Relaxed structures: AgF

Films of AgF with (10-10) faces were cut to different thicknesses. Each has the bulk's composition, and bare surfaces. The in-plane lattice was held at the bulk's, and all atoms relaxed.

AgF (P63/mmc), relaxed in r2SCAN+SOC:
{"group": "P6_3/mmc", "cell": {"a": 3.15, "c": 6.587}, "sites": [["Ag", "2c", "1/3", "2/3", 0.25], ["F", "2a", 0, 0, 0]]}

The (10-10) surface of AgF (P63/mmc), 5.3 Å film, relaxed in r2SCAN (doubtful: the cell's symmetry or starting geometry may have kept it from a lower structure):
8
Lattice="3.1546 0 0 0 6.5765 0 0 0 17.3965" pbc="T T F"
F 1.577 3.296 7.112
F 1.577 6.569 7.112
Ag 0 1.644 7.469
Ag 0 4.932 7.561
Ag 1.577 1.644 9.835
Ag 1.577 4.932 9.928
F 0 0.008 10.285
F 0 3.281 10.285

The (10-10) surface of AgF (P63/mmc), 5.3 Å film, relaxed in PBEsol:
8
Lattice="3.0459 0 0 0 6.782 0 0 0 17.3965" pbc="T T F"
F 1.523 3.394 7.11
F 1.523 6.779 7.11
Ag 0 1.696 7.502
Ag 0 5.087 7.537
Ag 1.523 1.696 9.859
Ag 1.523 5.087 9.895
F 0 0.003 10.286
F 0 3.388 10.286

The (10-10) surface of AgF (P63/mmc), 5.3 Å film, relaxed in r2SCAN+SOC (doubtful: this method may have relaxed the cell to another structure than the given one):
8
Lattice="3.1503 0 0 0 6.5884 0 0 0 17.3965" pbc="T T F"
Ag 0 1.647 7.11
F 1.575 3.341 7.177
F 1.575 6.542 7.177
Ag 0 4.941 7.901
Ag 1.575 1.647 9.496
F 0 0.047 10.22
F 0 3.247 10.22
Ag 1.575 4.941 10.287

The (10-10) surface of AgF (P63/mmc), 7.9 Å film, relaxed in r2SCAN:
12
Lattice="3.1546 0 0 0 6.5765 0 0 0 20.0344" pbc="T T F"
Ag 0 1.644 6.871
F 1.577 3.319 7.204
F 1.577 6.546 7.204
Ag 0 4.932 8.053
Ag 1.577 1.644 9.284
F 0 0 10.017
F 0 3.288 10.017
Ag 1.577 4.932 10.751
Ag 0 1.644 11.981
F 1.577 0.03 12.83
F 1.577 3.258 12.83
Ag 0 4.932 13.163

The (10-10) surface of AgF (P63/mmc), 7.9 Å film, relaxed in PBEsol:
12
Lattice="3.0459 0 0 0 6.782 0 0 0 20.0344" pbc="T T F"
Ag 0 1.696 7.124
F 1.523 3.431 7.202
F 1.523 6.742 7.202
Ag 0 5.087 7.978
Ag 1.523 1.696 9.499
F 0 0 10.017
F 0 3.391 10.017
Ag 1.523 5.087 10.536
Ag 0 1.696 12.057
F 1.523 0.04 12.832
F 1.523 3.351 12.832
Ag 0 5.087 12.91

The (10-10) surface of AgF (P63/mmc), 7.9 Å film, relaxed in r2SCAN+SOC:
12
Lattice="3.1503 0 0 0 6.5884 0 0 0 20.0344" pbc="T T F"
Ag 0 1.647 6.883
F 1.575 3.325 7.205
F 1.575 6.557 7.205
Ag 0 4.941 8.051
Ag 1.575 1.647 9.292
F 0 0 10.017
F 0 3.294 10.017
Ag 1.575 4.941 10.742
Ag 0 1.647 11.983
F 1.575 0.031 12.829
F 1.575 3.263 12.829
Ag 0 4.941 13.152

The (10-10) surface of AgF (P63/mmc), 10.6 Å film, relaxed in r2SCAN:
16
Lattice="3.1546 0 0 0 6.5765 0 0 0 22.6723" pbc="T T F"
Ag 0 1.644 6.793
F 1.577 3.315 7.162
F 1.577 6.55 7.162
Ag 0 4.932 8.038
Ag 1.577 1.644 9.204
F 0 3.294 9.972
F 0 6.571 9.972
Ag 1.577 4.932 10.812
Ag 0 1.644 11.86
F 1.577 0.006 12.7
F 1.577 3.283 12.7
Ag 0 4.932 13.468
Ag 1.577 1.644 14.634
F 0 0.026 15.51
F 0 3.262 15.51
Ag 1.577 4.932 15.879

The (10-10) surface of AgF (P63/mmc), 10.6 Å film, relaxed in PBEsol:
16
Lattice="3.0459 0 0 0 6.782 0 0 0 22.6723" pbc="T T F"
Ag 0 1.696 7.044
F 1.523 3.424 7.198
F 1.523 6.749 7.198
Ag 0 5.087 8.03
Ag 1.523 1.696 9.414
F 0 3.436 9.96
F 0 6.737 9.96
Ag 1.523 5.087 10.781
Ag 0 1.696 11.891
F 1.523 0.045 12.712
F 1.523 3.346 12.712
Ag 0 5.087 13.258
Ag 1.523 1.696 14.642
F 0 0.033 15.475
F 0 3.358 15.475
Ag 1.523 5.087 15.628

The (10-10) surface of AgF (P63/mmc), 10.6 Å film, relaxed in r2SCAN+SOC:
16
Lattice="3.1503 0 0 0 6.5884 0 0 0 22.6723" pbc="T T F"
Ag 0 1.647 6.806
F 1.575 3.321 7.164
F 1.575 6.561 7.164
Ag 0 4.941 8.039
Ag 1.575 1.647 9.213
F 0 3.302 9.972
F 0 6.581 9.972
Ag 1.575 4.941 10.812
Ag 0 1.647 11.86
F 1.575 0.007 12.7
F 1.575 3.287 12.7
Ag 0 4.941 13.459
Ag 1.575 1.647 14.633
F 0 0.027 15.508
F 0 3.267 15.508
Ag 1.575 4.941 15.867

The (10-10) surface of AgF (P63/mmc), 13.2 Å film, relaxed in r2SCAN:
20
Lattice="3.1546 0 0 0 6.5765 0 0 0 25.3102" pbc="T T F"
Ag 0 1.644 6.742
F 1.577 3.313 7.114
F 1.577 6.552 7.114
Ag 0 4.932 7.995
Ag 1.577 1.644 9.151
F 0 3.298 9.92
F 0 6.567 9.92
Ag 1.577 4.932 10.797
Ag 0 1.644 11.788
F 1.577 0 12.655
F 1.577 3.288 12.655
Ag 0 4.932 13.522
Ag 1.577 1.644 14.514
F 0 0.009 15.39
F 0 3.279 15.39
Ag 1.577 4.932 16.159
Ag 0 1.644 17.315
F 1.577 0.025 18.196
F 1.577 3.263 18.196
Ag 0 4.932 18.569

The (10-10) surface of AgF (P63/mmc), 13.2 Å film, relaxed in PBEsol:
20
Lattice="3.0459 0 0 0 6.782 0 0 0 25.3102" pbc="T T F"
Ag 0 1.696 7.026
F 1.523 3.422 7.19
F 1.523 6.751 7.19
Ag 0 5.087 8.041
Ag 1.523 1.696 9.394
F 0 3.436 9.943
F 0 6.737 9.943
Ag 1.523 5.087 10.83
Ag 0 1.696 11.865
F 1.523 0 12.655
F 1.523 3.391 12.655
Ag 0 5.087 13.445
Ag 1.523 1.696 14.48
F 0 0.045 15.367
F 0 3.346 15.367
Ag 1.523 5.087 15.916
Ag 0 1.696 17.269
F 1.523 0.031 18.12
F 1.523 3.36 18.12
Ag 0 5.087 18.284

The (10-10) surface of AgF (P63/mmc), 13.2 Å film, relaxed in r2SCAN+SOC:
20
Lattice="3.1503 0 0 0 6.5884 0 0 0 25.3102" pbc="T T F"
Ag 0 1.647 6.755
F 1.575 3.32 7.118
F 1.575 6.563 7.118
Ag 0 4.941 7.998
Ag 1.575 1.647 9.163
F 0 3.306 9.922
F 0 6.577 9.922
Ag 1.575 4.941 10.799
Ag 0 1.647 11.79
F 1.575 0 12.655
F 1.575 3.294 12.655
Ag 0 4.941 13.52
Ag 1.575 1.647 14.511
F 0 0.011 15.388
F 0 3.283 15.388
Ag 1.575 4.941 16.148
Ag 0 1.647 17.313
F 1.575 0.026 18.193
F 1.575 3.269 18.193
Ag 0 4.941 18.555
